Relaxed crystal structures

NbON (Pmmn), relaxed in r2SCAN+rVV10:
{"group": "Pmmn", "origin": 2, "cell": {"a": 3.841, "b": 3.184, "c": 5.82}, "sites": [["Nb", "2b", 0.25, 0.75, 0.189], ["N", "2a", 0.25, 0.25, 0.9173], ["O", "2a", 0.25, 0.25, 0.3772]]}

PON (Pca21), relaxed in r2SCAN+rVV10:
{"group": "Pca2_1", "cell": {"a": 5.013, "b": 6.107, "c": 4.535}, "sites": [["P", "4a", 0.9221, 0.1396, 0.2815], ["N", "4a", 0.8772, 0.0632, 0.6365], ["O", "4a", 1.0095, 0.3579, 0.2095]]}

PON (Ima2), relaxed in r2SCAN+rVV10:
{"group": "Ima2", "cell": {"a": 9.299, "b": 7.807, "c": 4.923}, "sites": [["P", "8c", 0.0946, 0.1561, 0], ["N", "8c", 0.0702, 0.3134, 0.1901], ["O", "4a", 0, 0, 0.1002], ["O", "4b", 0.25, 0.0709, 0.0503]]}

PON (C2), relaxed in r2SCAN+rVV10:
{"group": "I2", "cell": {"a": 9.497, "b": 4.804, "c": 7.913, "beta": 89.47}, "sites": [["P", "4c", 0.0945, 0.0172, 0.1579], ["P", "4c", 0.0949, 0.5, 0.3523], ["N", "4c", 0.0401, 0.2024, 0.3077], ["O", "4c", 0.052, 0.7022, 0.1984], ["N", "4c", 0.2497, 0.0492, 0.0952], ["O", "2a", 0, 0.077, 0], ["O", "2b", 0, 0.6226, 0.5]]}

PON (Fmm2), relaxed in r2SCAN+rVV10:
{"group": "Fmm2", "cell": {"a": 11.495, "b": 11.729, "c": 8.219}, "sites": [["P", "8b", 0.25, 0.25, 0.245], ["P", "16e", 0.129, 0.1203, 0.5035], ["N", "8d", 0.1319, 0, 0.4234], ["O", "8c", 0, 0.1548, 0.5593], ["N", "16e", 0.2887, 0.1409, 0.1511], ["O", "16e", 0.1466, 0.2855, 0.8644]]}

PON (C2/m), relaxed in r2SCAN+rVV10:
{"group": "I2/m", "cell": {"a": 7.412, "b": 11.553, "c": 6.799, "beta": 115.15}, "sites": [["P", "8j", 0.1814, 0.1258, 0.9475], ["P", "4h", 0, 0.2172, 0.5], ["O", "4i", 0.2824, 0, -0.0005], ["O", "8j", 0.1131, 0.1265, 0.6892], ["N", "4g", 0, 0.1304, 0], ["N", "8j", 0.348, 0.2169, 0.0626]]}

PON (P-1), relaxed in r2SCAN+rVV10:
{"group": "P-1", "cell": {"a": 7.008, "b": 6.955, "c": 6.934, "alpha": 68.72, "beta": 109.3, "gamma": 73.96}, "sites": [["P", "2i", 0.022, 0.2731, 0.8074], ["P", "2i", 0.2518, 0.7887, -0.0356], ["P", "2i", 0.742, 0.4442, 0.3044], ["O", "2i", 0.2293, 0.0457, -0.1262], ["O", "2i", 0.8189, 0.3146, 0.5791], ["O", "2i", 0.2294, 0.7743, 0.7334], ["N", "2i", 0.9583, 0.2192, 1.0088], ["N", "2i", 0.0839, 0.4762, 0.7428], ["N", "2i", 0.4891, 0.617, 0.1791]]}
